Relaxed structures: P31c Si3N4(10-10) on Pbcn Rh2O3(100)

2 cells of Si3N4(10-10) on 3 of Rh2O3(100), with [0001] along [001]; the film is strained by +0.3% and −4.2% in the plane and +1.2% along its normal. The learned potential PET-MAD placed the film on the substrate, for up to three pairs of terminations. DFT then relaxed up to 6 Å on each side of the interface, with the rest of the substrate held and the rest of the film rigid, and the same atoms of each slab alone.

The interface (96 N, 126 O, 84 Rh and 72 Si atoms), relaxed in r2SCAN+rVV10:
378
Lattice="0 5.3801 0 -15.5306 0 0 0 0 60.48" pbc="T T F"
O -14.989 2.039 7.9
O -9.812 2.039 7.9
O -4.635 2.039 7.9
O -10.898 4.729 7.895
O -5.721 4.729 7.895
O -0.544 4.729 7.895
Rh -14.314 0.198 8.232
Rh -9.137 0.198 8.232
Rh -3.96 0.198 8.232
Rh -11.574 2.888 8.232
Rh -6.397 2.888 8.232
Rh -1.221 2.888 8.232
O -12.676 1.347 8.898
O -7.499 1.347 8.898
O -2.322 1.347 8.898
O -13.214 4.039 8.9
O -8.037 4.039 8.9
O -2.861 4.039 8.9
Rh -14.221 2.517 9.72
Rh -9.044 2.517 9.72
Rh -3.868 2.517 9.72
Rh -11.668 5.207 9.717
Rh -6.491 5.207 9.717
Rh -1.314 5.207 9.717
O -14.979 0.578 10.075
O -9.802 0.578 10.075
O -4.625 0.578 10.075
O -10.914 3.267 10.075
O -5.737 3.267 10.075
O -0.56 3.267 10.075
O -12.399 0.615 11.5
O -7.223 0.615 11.5
O -2.046 0.615 11.5
O -13.489 3.305 11.501
O -8.312 3.305 11.501
O -3.135 3.305 11.501
Rh -11.658 2.517 11.83
Rh -6.481 2.517 11.83
Rh -1.304 2.517 11.83
Rh -14.228 5.207 11.83
Rh -9.052 5.207 11.83
Rh -3.875 5.207 11.83
O -15.271 1.342 12.6
O -10.094 1.342 12.6
O -4.917 1.342 12.6
O -10.614 4.032 12.602
O -5.437 4.032 12.602
O -0.26 4.032 12.602
Rh -11.649 0.164 13.374
Rh -6.472 0.164 13.374
Rh -1.295 0.164 13.374
Rh -14.235 2.854 13.374
Rh -9.058 2.854 13.374
Rh -3.881 2.854 13.374
O -12.393 2.079 13.697
O -7.216 2.079 13.697
O -2.039 2.079 13.697
O -13.491 4.769 13.697
O -8.314 4.769 13.697
O -3.137 4.769 13.697
O -14.982 2.079 15.126
O -9.805 2.079 15.126
O -4.628 2.079 15.126
O -10.903 4.769 15.126
O -5.726 4.769 15.126
O -0.549 4.769 15.126
Rh -14.238 0.164 15.449
Rh -9.061 0.164 15.449
Rh -3.884 0.164 15.449
Rh -11.647 2.854 15.449
Rh -6.47 2.854 15.449
Rh -1.293 2.854 15.449
O -12.68 1.345 16.222
O -7.503 1.345 16.222
O -2.327 1.345 16.222
O -13.204 4.035 16.222
O -8.027 4.035 16.222
O -2.85 4.035 16.222
Rh -14.238 2.526 16.996
Rh -9.061 2.526 16.996
Rh -3.884 2.526 16.996
Rh -11.647 5.216 16.996
Rh -6.47 5.216 16.996
Rh -1.293 5.216 16.996
O -14.982 0.611 17.319
O -9.805 0.611 17.319
O -4.628 0.611 17.319
O -10.903 3.301 17.319
O -5.726 3.301 17.319
O -0.549 3.301 17.319
O -12.393 0.611 18.747
O -7.216 0.611 18.747
O -2.039 0.611 18.747
O -13.491 3.301 18.747
O -8.314 3.301 18.747
O -3.137 3.301 18.747
Rh -11.649 2.526 19.071
Rh -6.472 2.526 19.071
Rh -1.295 2.526 19.071
Rh -14.235 5.216 19.071
Rh -9.058 5.216 19.071
Rh -3.881 5.216 19.071
O -15.269 1.345 19.844
O -10.092 1.345 19.844
O -4.915 1.345 19.844
O -10.616 4.035 19.844
O -5.439 4.035 19.844
O -0.262 4.035 19.844
Rh -11.649 0.164 20.617
Rh -6.472 0.164 20.617
Rh -1.295 0.164 20.617
Rh -14.235 2.854 20.617
Rh -9.058 2.854 20.617
Rh -3.881 2.854 20.617
O -12.393 2.079 20.941
O -7.216 2.079 20.941
O -2.039 2.079 20.941
O -13.491 4.769 20.941
O -8.314 4.769 20.941
O -3.137 4.769 20.941
O -14.982 2.079 22.369
O -9.805 2.079 22.369
O -4.628 2.079 22.369
O -10.903 4.769 22.369
O -5.726 4.769 22.369
O -0.549 4.769 22.369
Rh -14.238 0.164 22.693
Rh -9.061 0.164 22.693
Rh -3.884 0.164 22.693
Rh -11.647 2.854 22.693
Rh -6.47 2.854 22.693
Rh -1.293 2.854 22.693
O -12.68 1.345 23.466
O -7.503 1.345 23.466
O -2.327 1.345 23.466
O -13.204 4.035 23.466
O -8.027 4.035 23.466
O -2.85 4.035 23.466
Rh -14.238 2.526 24.239
Rh -9.061 2.526 24.239
Rh -3.884 2.526 24.239
Rh -11.647 5.216 24.239
Rh -6.47 5.216 24.239
Rh -1.293 5.216 24.239
O -14.982 0.611 24.563
O -9.805 0.611 24.563
O -4.628 0.611 24.563
O -10.903 3.301 24.563
O -5.726 3.301 24.563
O -0.549 3.301 24.563
O -12.393 0.611 25.991
O -7.216 0.611 25.991
O -2.039 0.611 25.991
O -13.491 3.301 25.991
O -8.314 3.301 25.991
O -3.137 3.301 25.991
Rh -11.649 2.526 26.314
Rh -6.472 2.526 26.314
Rh -1.295 2.526 26.314
Rh -14.235 5.216 26.314
Rh -9.058 5.216 26.314
Rh -3.881 5.216 26.314
O -15.274 1.343 27.089
O -10.092 1.346 27.09
O -4.904 1.358 27.081
O -10.611 4.035 27.083
O -5.436 4.036 27.077
O -0.272 4.044 27.099
Rh -6.471 0.164 27.827
Rh -14.227 2.853 27.848
Rh -11.643 0.162 27.854
Rh -1.302 0.181 27.892
Rh -9.054 2.862 27.854
Rh -3.884 2.868 27.878
O -12.383 2.085 28.183
O -7.225 2.057 28.157
O -2.05 2.097 28.233
O -13.479 4.746 28.168
O -8.309 4.772 28.156
O -3.141 4.783 28.259
O -5.751 4.802 29.548
O -14.945 2.095 29.572
O -9.765 2.136 29.621
O -4.635 2.101 29.618
O -10.907 4.805 29.585
O -0.572 4.814 29.674
Rh -14.178 0.105 29.915
Rh -9.11 0.216 29.928
Rh -6.517 2.808 29.872
Rh -3.894 0.163 30
Rh -11.586 2.898 29.96
Rh -1.295 2.865 29.98
O -12.555 1.294 30.72
O -7.549 1.344 30.721
O -8.121 4.004 30.657
O -2.35 1.361 30.848
O -13.143 4.021 30.753
O -2.844 4.041 30.86
Rh -6.625 5.109 31.337
Rh -14.069 2.414 31.377
Rh -3.929 2.504 31.546
Rh -9.121 2.517 31.585
Rh -11.552 5.184 31.607
Rh -1.258 5.263 31.635
O -9.787 0.642 31.745
O -0.365 3.323 31.735
O -14.777 0.571 31.808
O -10.892 3.338 31.803
O -5.909 3.26 31.801
O -4.917 0.714 31.901
Si -6.971 3.044 33.164
Si -0.027 2.999 33.324
Si -13.922 0.284 33.388
N -12.251 0.049 33.508
Si -5.462 0.386 33.486
N -6.976 4.781 33.466
N -8.701 3 33.761
N -1.612 0.587 33.924
N -14.403 1.868 33.861
N -14.896 4.431 33.896
N -6.192 1.855 34.035
N -1.527 3.225 34.111
N -4.22 4.987 34.177
N -9.713 0.359 34.3
Si -8.488 4.653 34.449
Si -0.862 4.699 34.703
Si -9.389 1.863 34.989
Si -1.76 1.859 35.047
Si -11.51 0.318 35.128
Si -14.252 1.914 35.634
Si -4.006 0.206 35.712
N -10.976 1.936 35.666
Si -6.455 1.873 35.76
N -13.339 0.508 35.911
N -3.225 1.737 35.913
N -8.113 1.888 36.207
N -0.379 1.905 36.212
N -8.104 4.56 36.162
N -5.616 0.526 36.328
N -13.427 3.227 36.255
N -5.635 3.223 36.33
N -0.364 4.654 36.343
N -10.971 4.53 36.387
N -3.153 4.432 36.631
Si -11.78 3.032 36.722
Si -4.004 2.952 36.831
Si -14.187 4.664 36.768
Si -6.513 4.578 36.857
Si -9.484 4.62 37.259
Si -1.662 4.604 37.438
Si -8.425 1.915 37.923
Si -0.637 1.917 37.932
N -9.394 3.253 38.312
N -9.339 0.539 38.37
N -1.589 0.585 38.417
N -11.982 2.683 38.437
N -1.567 3.241 38.429
N -4.226 2.63 38.501
N -14.13 4.521 38.518
N -6.444 4.474 38.566
N -14.728 1.794 38.862
N -6.963 1.794 38.862
Si -13.547 3.001 39.14
Si -5.782 3.001 39.14
Si -10.649 3.001 39.495
Si -2.883 3.001 39.495
Si -14.527 0.307 39.713
Si -6.762 0.307 39.713
Si -9.667 0.313 40.073
Si -1.901 0.313 40.073
N -10.848 4.487 40.348
N -3.083 4.487 40.348
N -10.297 1.806 40.667
N -2.531 1.806 40.667
N -8.108 5.347 40.731
N -0.343 5.347 40.731
N -13.22 3.248 40.826
N -5.455 3.248 40.826
N -13.254 0.559 40.859
N -5.489 0.559 40.859
Si -12.291 4.61 41.286
Si -4.526 4.61 41.286
Si -13.331 1.925 41.887
Si -5.566 1.925 41.887
Si -7.916 0.302 42.415
Si -0.151 0.302 42.415
Si -10.382 1.93 42.39
Si -2.617 1.93 42.39
N -14.856 1.792 42.682
N -7.09 1.792 42.682
N -9.533 0.559 42.967
N -1.768 0.559 42.967
N -12.002 1.929 43.002
N -4.237 1.929 43.002
N -9.533 3.248 43.035
N -1.768 3.248 43.035
N -12.006 4.618 43
N -4.24 4.618 43
N -14.855 4.486 43.316
N -7.09 4.486 43.316
Si -7.914 2.994 43.58
Si -0.148 2.994 43.58
Si -10.384 4.621 43.608
Si -2.619 4.621 43.608
Si -13.333 4.618 44.116
Si -5.567 4.618 44.116
Si -12.29 1.922 44.714
Si -4.525 1.922 44.714
N -13.254 3.251 45.142
N -5.488 3.251 45.142
N -13.22 0.561 45.176
N -5.455 0.561 45.176
N -8.111 2.659 45.261
N -0.345 2.659 45.261
N -10.296 4.49 45.329
N -2.531 4.49 45.329
N -10.845 1.794 45.65
N -3.08 1.794 45.65
Si -9.665 3.001 45.928
Si -1.899 3.001 45.928
Si -14.531 3.001 46.283
Si -6.766 3.001 46.283
Si -10.645 0.307 46.501
Si -2.879 0.307 46.501
Si -13.549 0.313 46.861
Si -5.784 0.313 46.861
N -14.731 4.487 47.136
N -6.966 4.487 47.136
N -14.179 1.806 47.455
N -6.414 1.806 47.455
N -11.991 5.347 47.519
N -4.226 5.347 47.519
N -9.36 0.56 47.593
N -1.595 0.56 47.593
N -9.361 3.234 47.604
N -1.596 3.234 47.604
Si -8.433 4.6 48.033
Si -0.668 4.6 48.033
Si -9.46 1.894 48.651
Si -1.695 1.894 48.651
Si -11.783 0.262 49.246
Si -4.018 0.262 49.246
Si -14.274 1.88 49.169
Si -6.509 1.88 49.169
N -10.897 1.727 49.572
N -3.132 1.727 49.572
N -13.441 0.48 49.682
N -5.676 0.48 49.682
N -8.132 1.87 49.731
N -0.366 1.87 49.731
N -8.166 4.609 49.72
N -0.401 4.609 49.72
N -13.551 3.095 50.083
N -5.785 3.095 50.083
N -11.018 4.47 50.214
N -3.253 4.47 50.214
Si -14.316 4.566 50.255
Si -6.551 4.566 50.255
Si -11.152 2.823 50.939
Si -3.386 2.823 50.939
Si -9.459 4.611 50.882
Si -1.694 4.611 50.882
Si -8.523 1.951 51.414
Si -0.757 1.951 51.414
N -9.58 3.147 51.697
N -1.815 3.147 51.697
Si -13.517 2.813 51.892
Si -5.752 2.813 51.892
N -9.004 0.395 52.052
N -1.239 0.395 52.052
N -14.221 4.433 52.054
N -6.455 4.433 52.054
N -12.039 2.314 52.235
N -4.274 2.314 52.235
N -14.845 1.875 52.418
N -7.08 1.875 52.418
Si -15.179 0.25 52.6
Si -7.414 0.25 52.6

The strained slab of P31c Si3N4(10-10) alone (96 N and 72 Si atoms), relaxed in r2SCAN+rVV10:
168
Lattice="0 5.3801 0 -15.5306 0 0 0 0 33.6" pbc="T T F"
Si -15.166 2.977 7.203
Si -7.401 2.977 7.203
N -14.832 4.593 7.371
N -7.066 4.593 7.371
N -12.031 5.05 7.53
N -4.266 5.05 7.53
N -14.211 1.777 7.72
N -6.445 1.777 7.72
N -8.992 3.122 7.748
N -1.227 3.121 7.748
Si -13.511 0.165 7.891
Si -5.746 0.165 7.89
N -9.574 0.494 8.084
N -1.808 0.494 8.084
Si -8.514 4.679 8.374
Si -0.749 4.679 8.374
Si -11.148 0.167 8.836
Si -3.383 0.167 8.836
Si -9.456 1.956 8.908
Si -1.691 1.955 8.908
Si -14.321 1.915 9.527
Si -6.555 1.915 9.527
N -11.018 1.806 9.567
N -3.253 1.806 9.568
N -13.553 0.437 9.691
N -5.787 0.437 9.691
N -8.168 1.949 10.078
N -0.402 1.949 10.078
N -13.44 3.202 10.1
N -5.675 3.202 10.1
N -8.129 4.592 10.062
N -0.363 4.591 10.062
N -10.886 4.44 10.191
N -3.12 4.44 10.191
Si -11.782 2.986 10.528
Si -4.016 2.986 10.528
Si -14.269 4.601 10.619
Si -6.503 4.601 10.619
Si -9.463 4.613 11.14
Si -1.698 4.613 11.14
Si -8.44 1.937 11.766
Si -0.675 1.937 11.766
N -9.368 0.571 12.195
N -1.603 0.571 12.195
N -11.99 2.707 12.247
N -4.225 2.707 12.247
N -9.365 3.279 12.203
N -1.6 3.279 12.203
N -14.153 4.535 12.335
N -6.388 4.535 12.335
N -14.735 1.817 12.664
N -6.97 1.817 12.664
Si -13.554 3.024 12.942
Si -5.789 3.024 12.942
Si -10.656 3.024 13.298
Si -2.89 3.024 13.298
Si -14.534 0.33 13.515
Si -6.769 0.33 13.515
Si -9.674 0.336 13.875
Si -1.908 0.336 13.875
N -10.855 4.51 14.151
N -3.09 4.51 14.151
N -10.304 1.829 14.469
N -2.538 1.829 14.469
N -8.115 5.37 14.534
N -0.35 5.37 14.534
N -13.227 3.271 14.628
N -5.462 3.271 14.628
N -13.261 0.582 14.661
N -5.496 0.582 14.661
Si -12.298 4.633 15.088
Si -4.533 4.633 15.088
Si -13.338 1.948 15.689
Si -5.573 1.948 15.689
Si -7.923 0.325 16.217
Si -0.158 0.325 16.217
Si -10.389 1.953 16.192
Si -2.624 1.953 16.192
N -14.863 1.815 16.484
N -7.097 1.815 16.484
N -9.54 0.582 16.769
N -1.775 0.582 16.769
N -12.009 1.952 16.804
N -4.244 1.952 16.804
N -9.54 3.271 16.837
N -1.775 3.271 16.837
N -12.013 4.641 16.802
N -4.247 4.641 16.802
N -14.862 4.508 17.119
N -7.097 4.508 17.119
Si -7.921 3.017 17.382
Si -0.155 3.017 17.382
Si -10.391 4.644 17.41
Si -2.626 4.644 17.41
Si -13.34 4.641 17.918
Si -5.574 4.641 17.918
Si -12.297 1.945 18.516
Si -4.532 1.945 18.516
N -13.261 3.274 18.944
N -5.495 3.274 18.944
N -13.227 0.584 18.978
N -5.462 0.584 18.978
N -8.117 2.682 19.063
N -0.352 2.682 19.063
N -10.303 4.513 19.131
N -2.538 4.513 19.131
N -10.852 1.817 19.452
N -3.087 1.817 19.452
Si -9.672 3.024 19.73
Si -1.906 3.024 19.73
Si -14.538 3.024 20.085
Si -6.773 3.024 20.085
Si -10.652 0.33 20.303
Si -2.886 0.33 20.303
Si -13.556 0.336 20.663
Si -5.791 0.336 20.663
N -14.738 4.51 20.938
N -6.973 4.51 20.938
N -14.186 1.829 21.257
N -6.421 1.829 21.257
N -11.998 5.37 21.321
N -4.233 5.37 21.321
N -9.367 0.583 21.395
N -1.602 0.583 21.395
N -9.368 3.257 21.407
N -1.603 3.257 21.407
Si -8.44 4.623 21.835
Si -0.675 4.623 21.835
Si -9.467 1.917 22.453
Si -1.702 1.917 22.453
Si -11.79 0.285 23.048
Si -4.025 0.285 23.048
Si -14.281 1.903 22.971
Si -6.516 1.903 22.971
N -10.904 1.75 23.374
N -3.139 1.75 23.374
N -13.448 0.503 23.484
N -5.683 0.503 23.484
N -8.139 1.893 23.533
N -0.373 1.893 23.533
N -8.173 4.632 23.522
N -0.408 4.632 23.522
N -13.558 3.118 23.886
N -5.793 3.118 23.886
N -11.025 4.493 24.016
N -3.26 4.493 24.016
Si -14.323 4.589 24.058
Si -6.558 4.589 24.058
Si -11.159 2.846 24.741
Si -3.393 2.846 24.741
Si -9.466 4.634 24.684
Si -1.701 4.634 24.684
Si -8.53 1.974 25.217
Si -0.764 1.974 25.217
N -9.587 3.17 25.5
N -1.822 3.17 25.5
Si -13.524 2.836 25.694
Si -5.759 2.836 25.694
N -9.011 0.418 25.854
N -1.246 0.418 25.854
N -14.228 4.456 25.856
N -6.462 4.456 25.856
N -12.046 2.337 26.037
N -4.28 2.337 26.037
N -14.852 1.898 26.22
N -7.086 1.898 26.22
Si -15.186 0.273 26.402
Si -7.421 0.273 26.402

The interface (96 N, 126 O, 84 Rh and 72 Si atoms), relaxed in r2SCAN+rVV10:
378
Lattice="0 5.3801 0 -15.5306 0 0 0 0 60.48" pbc="T T F"
O -14.989 2.039 7.407
O -9.812 2.039 7.407
O -4.635 2.039 7.407
O -10.898 4.729 7.402
O -5.721 4.729 7.402
O -0.544 4.729 7.402
Rh -14.314 0.198 7.739
Rh -9.137 0.198 7.739
Rh -3.96 0.198 7.739
Rh -11.574 2.888 7.738
Rh -6.397 2.888 7.738
Rh -1.221 2.888 7.738
O -12.676 1.347 8.405
O -7.499 1.347 8.405
O -2.322 1.347 8.405
O -13.214 4.039 8.407
O -8.037 4.039 8.407
O -2.861 4.039 8.407
Rh -14.221 2.517 9.227
Rh -9.044 2.517 9.227
Rh -3.868 2.517 9.227
Rh -11.668 5.207 9.224
Rh -6.491 5.207 9.224
Rh -1.314 5.207 9.224
O -14.979 0.578 9.582
O -9.802 0.578 9.582
O -4.625 0.578 9.582
O -10.914 3.267 9.582
O -5.737 3.267 9.582
O -0.56 3.267 9.582
O -12.399 0.615 11.007
O -7.223 0.615 11.007
O -2.046 0.615 11.007
O -13.489 3.305 11.008
O -8.312 3.305 11.008
O -3.135 3.305 11.008
Rh -11.658 2.517 11.337
Rh -6.481 2.517 11.337
Rh -1.304 2.517 11.337
Rh -14.228 5.207 11.336
Rh -9.052 5.207 11.336
Rh -3.875 5.207 11.336
O -15.271 1.342 12.107
O -10.094 1.342 12.107
O -4.917 1.342 12.107
O -10.614 4.032 12.109
O -5.437 4.032 12.109
O -0.26 4.032 12.109
Rh -11.649 0.164 12.881
Rh -6.472 0.164 12.881
Rh -1.295 0.164 12.881
Rh -14.235 2.854 12.881
Rh -9.058 2.854 12.881
Rh -3.881 2.854 12.881
O -12.393 2.079 13.204
O -7.216 2.079 13.204
O -2.039 2.079 13.204
O -13.491 4.769 13.204
O -8.314 4.769 13.204
O -3.137 4.769 13.204
O -14.982 2.079 14.633
O -9.805 2.079 14.633
O -4.628 2.079 14.633
O -10.903 4.769 14.633
O -5.726 4.769 14.633
O -0.549 4.769 14.633
Rh -14.238 0.164 14.956
Rh -9.061 0.164 14.956
Rh -3.884 0.164 14.956
Rh -11.647 2.854 14.956
Rh -6.47 2.854 14.956
Rh -1.293 2.854 14.956
O -12.68 1.345 15.729
O -7.503 1.345 15.729
O -2.327 1.345 15.729
O -13.204 4.035 15.729
O -8.027 4.035 15.729
O -2.85 4.035 15.729
Rh -14.238 2.526 16.503
Rh -9.061 2.526 16.503
Rh -3.884 2.526 16.503
Rh -11.647 5.216 16.503
Rh -6.47 5.216 16.503
Rh -1.293 5.216 16.503
O -14.982 0.611 16.826
O -9.805 0.611 16.826
O -4.628 0.611 16.826
O -10.903 3.301 16.826
O -5.726 3.301 16.826
O -0.549 3.301 16.826
O -12.393 0.611 18.254
O -7.216 0.611 18.254
O -2.039 0.611 18.254
O -13.491 3.301 18.254
O -8.314 3.301 18.254
O -3.137 3.301 18.254
Rh -11.649 2.526 18.578
Rh -6.472 2.526 18.578
Rh -1.295 2.526 18.578
Rh -14.235 5.216 18.578
Rh -9.058 5.216 18.578
Rh -3.881 5.216 18.578
O -15.269 1.345 19.351
O -10.092 1.345 19.351
O -4.915 1.345 19.351
O -10.616 4.035 19.351
O -5.439 4.035 19.351
O -0.262 4.035 19.351
Rh -11.649 0.164 20.124
Rh -6.472 0.164 20.124
Rh -1.295 0.164 20.124
Rh -14.235 2.854 20.124
Rh -9.058 2.854 20.124
Rh -3.881 2.854 20.124
O -12.393 2.079 20.448
O -7.216 2.079 20.448
O -2.039 2.079 20.448
O -13.491 4.769 20.448
O -8.314 4.769 20.448
O -3.137 4.769 20.448
O -14.982 2.079 21.876
O -9.805 2.079 21.876
O -4.628 2.079 21.876
O -10.903 4.769 21.876
O -5.726 4.769 21.876
O -0.549 4.769 21.876
Rh -14.238 0.164 22.199
Rh -9.061 0.164 22.199
Rh -3.884 0.164 22.199
Rh -11.647 2.854 22.199
Rh -6.47 2.854 22.199
Rh -1.293 2.854 22.199
O -12.68 1.345 22.973
O -7.503 1.345 22.973
O -2.327 1.345 22.973
O -13.204 4.035 22.973
O -8.027 4.035 22.973
O -2.85 4.035 22.973
Rh -14.238 2.526 23.746
Rh -9.061 2.526 23.746
Rh -3.884 2.526 23.746
Rh -11.647 5.216 23.746
Rh -6.47 5.216 23.746
Rh -1.293 5.216 23.746
O -14.982 0.611 24.069
O -9.805 0.611 24.069
O -4.628 0.611 24.069
O -10.903 3.301 24.069
O -5.726 3.301 24.069
O -0.549 3.301 24.069
O -12.393 0.611 25.498
O -7.216 0.611 25.498
O -2.039 0.611 25.498
O -13.491 3.301 25.498
O -8.314 3.301 25.498
O -3.137 3.301 25.498
Rh -11.649 2.526 25.821
Rh -6.472 2.526 25.821
Rh -1.295 2.526 25.821
Rh -14.235 5.216 25.821
Rh -9.058 5.216 25.821
Rh -3.881 5.216 25.821
O -10.11 1.336 26.584
O -4.913 1.347 26.595
O -15.265 1.351 26.595
O -10.632 4.047 26.589
O -5.432 4.034 26.577
O -0.265 4.042 26.589
Rh -9.082 2.858 27.331
Rh -11.677 0.168 27.392
Rh -6.456 0.15 27.358
Rh -1.295 0.17 27.372
Rh -14.245 2.861 27.375
Rh -3.882 2.862 27.368
O -12.423 2.078 27.739
O -7.219 2.093 27.694
O -2.036 2.078 27.709
O -8.305 4.733 27.653
O -13.511 4.765 27.75
O -3.14 4.777 27.686
O -9.908 2.163 28.999
O -14.988 2.134 29.115
O -4.654 2.124 29.103
O -5.72 4.765 29.066
O -0.568 4.775 29.126
O -11.005 4.76 29.16
Rh -9.107 0.108 29.365
Rh -6.492 2.899 29.444
Rh -1.306 2.921 29.418
Rh -14.237 0.112 29.501
Rh -3.927 0.198 29.451
Rh -11.714 2.912 29.476
O -7.548 1.324 30.119
O -2.326 1.382 30.207
O -2.874 4.103 30.238
O -12.71 1.325 30.304
O -8.061 4.043 30.278
O -13.258 3.987 30.44
Rh -9.103 2.433 30.845
Rh -3.901 2.568 30.958
O -9.767 0.616 31.125
Rh -14.328 2.412 31.075
Rh -1.336 5.241 31.062
Rh -6.527 5.291 31.128
Rh -11.548 5.346 31.202
O -4.658 0.679 31.257
O -15.02 0.494 31.485
O -5.736 3.323 31.54
O -0.687 3.432 32.01
O -10.608 3.484 32.188
N -8.467 2.149 32.655
N -5.933 2.522 32.73
N -1.44 0.914 32.873
Si -7.117 1.193 32.938
N -3.276 3.317 32.903
N -14.075 2.135 33.035
N -11.332 1.085 33.051
Si -1.698 2.615 33.095
Si -15.212 0.866 33.165
Si -9.998 2.327 33.227
Si -4.585 2.55 33.743
Si -12.616 2.182 33.836
Si -3.691 4.961 34.268
Si -11.498 5.28 34.415
N -4.593 1.035 34.544
N -12.347 3.736 34.622
N -7.285 0.722 34.66
N -15.168 0.362 34.813
N -9.685 2.287 34.937
N -1.584 2.45 34.884
N -4.768 3.795 34.864
N -12.515 1.056 35.12
N -9.985 4.99 35.17
N -2.351 5.027 35.296
Si -8.845 0.868 35.436
Si -1.169 0.867 35.456
Si -5.941 0.843 35.752
Si -13.92 0.774 35.961
Si -9.898 3.521 36.073
Si -2.086 3.538 36.109
Si -12.807 3.49 36.379
Si -5.028 3.538 36.508
N -14.034 2.323 36.707
N -6.16 2.288 36.715
N -5.668 5.049 37.016
N -8.512 1.034 37.134
N -11.259 3.245 37.09
N -3.456 3.161 37.105
N -13.535 4.923 37.056
N -0.807 1.091 37.162
N -8.613 3.731 37.22
N -0.86 3.797 37.264
Si -7.623 2.411 37.633
Si -15.438 2.473 37.661
Si -8.685 5.12 38.23
Si -0.927 5.169 38.256
Si -11.041 3.522 38.776
Si -3.275 3.522 38.776
Si -13.507 5.15 38.751
Si -5.741 5.15 38.751
N -10.215 5.013 39.043
N -2.45 5.013 39.043
N -12.658 3.779 39.328
N -4.892 3.779 39.328
N -12.658 1.088 39.396
N -4.892 1.088 39.396
N -15.13 2.458 39.361
N -7.365 2.458 39.361
N -15.127 5.149 39.363
N -7.362 5.149 39.363
N -10.214 2.326 39.677
N -2.449 2.326 39.677
Si -11.038 0.834 39.941
Si -3.273 0.834 39.941
Si -13.509 2.461 39.969
Si -5.744 2.461 39.969
Si -8.692 2.458 40.477
Si -0.927 2.458 40.477
Si -15.415 5.143 41.075
Si -7.649 5.143 41.075
N -8.613 1.091 41.503
N -0.848 1.091 41.503
N -8.579 3.782 41.537
N -0.814 3.782 41.537
N -11.235 0.5 41.622
N -3.47 0.5 41.622
N -13.421 2.33 41.69
N -5.655 2.33 41.69
N -13.97 5.015 42.011
N -6.205 5.015 42.011
Si -12.789 0.841 42.289
Si -5.024 0.841 42.289
Si -9.891 0.841 42.644
Si -2.125 0.841 42.644
Si -13.77 3.528 42.862
Si -6.004 3.528 42.862
Si -8.909 3.533 43.222
Si -1.143 3.533 43.222
N -10.09 2.328 43.497
N -2.325 2.328 43.497
N -9.539 5.026 43.816
N -1.773 5.026 43.816
N -15.116 3.187 43.88
N -7.35 3.187 43.88
N -12.462 1.088 43.975
N -4.697 1.088 43.975
N -12.496 3.78 44.008
N -4.731 3.78 44.008
Si -11.533 2.45 44.435
Si -3.768 2.45 44.435
Si -12.573 5.146 45.035
Si -4.808 5.146 45.035
Si -9.624 5.15 45.538
Si -1.859 5.15 45.538
Si -14.923 3.522 45.563
Si -7.158 3.522 45.563
N -14.098 5.013 45.83
N -6.332 5.013 45.83
N -11.248 2.458 46.148
N -3.482 2.458 46.148
N -8.775 3.779 46.116
N -1.01 3.779 46.116
N -8.775 1.088 46.184
N -1.01 1.088 46.184
N -11.244 5.149 46.151
N -3.479 5.149 46.151
N -14.097 2.326 46.465
N -6.331 2.326 46.465
Si -14.921 0.834 46.728
Si -7.156 0.834 46.728
Si -9.626 2.461 46.757
Si -1.861 2.461 46.757
Si -12.575 2.458 47.265
Si -4.809 2.458 47.265
Si -11.511 5.093 47.868
Si -3.745 5.093 47.868
N -12.483 1.06 48.248
N -4.717 1.06 48.248
N -12.453 3.746 48.35
N -4.687 3.746 48.35
N -15.146 0.505 48.393
N -7.381 0.505 48.393
N -9.585 2.345 48.489
N -1.819 2.345 48.489
N -10.07 4.931 48.787
N -2.304 4.931 48.787
Si -8.972 0.824 49.007
Si -1.207 0.824 49.007
Si -13.769 0.842 49.352
Si -6.003 0.842 49.352
Si -9.817 3.501 49.793
Si -2.051 3.501 49.793
Si -12.786 3.528 50.036
Si -5.021 3.528 50.036
N -13.952 2.289 50.275
N -6.186 2.289 50.275
N -13.426 5.048 50.524
N -5.661 5.048 50.524
N -8.84 1.083 50.654
N -1.074 1.083 50.654
N -11.241 3.36 50.835
N -3.476 3.36 50.835
N -8.451 3.721 50.975
N -0.686 3.721 50.975
Si -15.415 2.182 51.207
Si -7.65 2.182 51.207
Si -8.702 5.254 51.892
Si -0.937 5.254 51.892
Si -13.68 5.33 52.186
Si -5.914 5.33 52.186
Si -11.248 4.189 52.393
Si -3.483 4.189 52.393
N -15.044 0.884 52.491
N -7.279 0.884 52.491
N -9.965 5.019 52.917
N -2.2 5.019 52.917
N -12.759 4.352 53.081
N -4.994 4.352 53.081
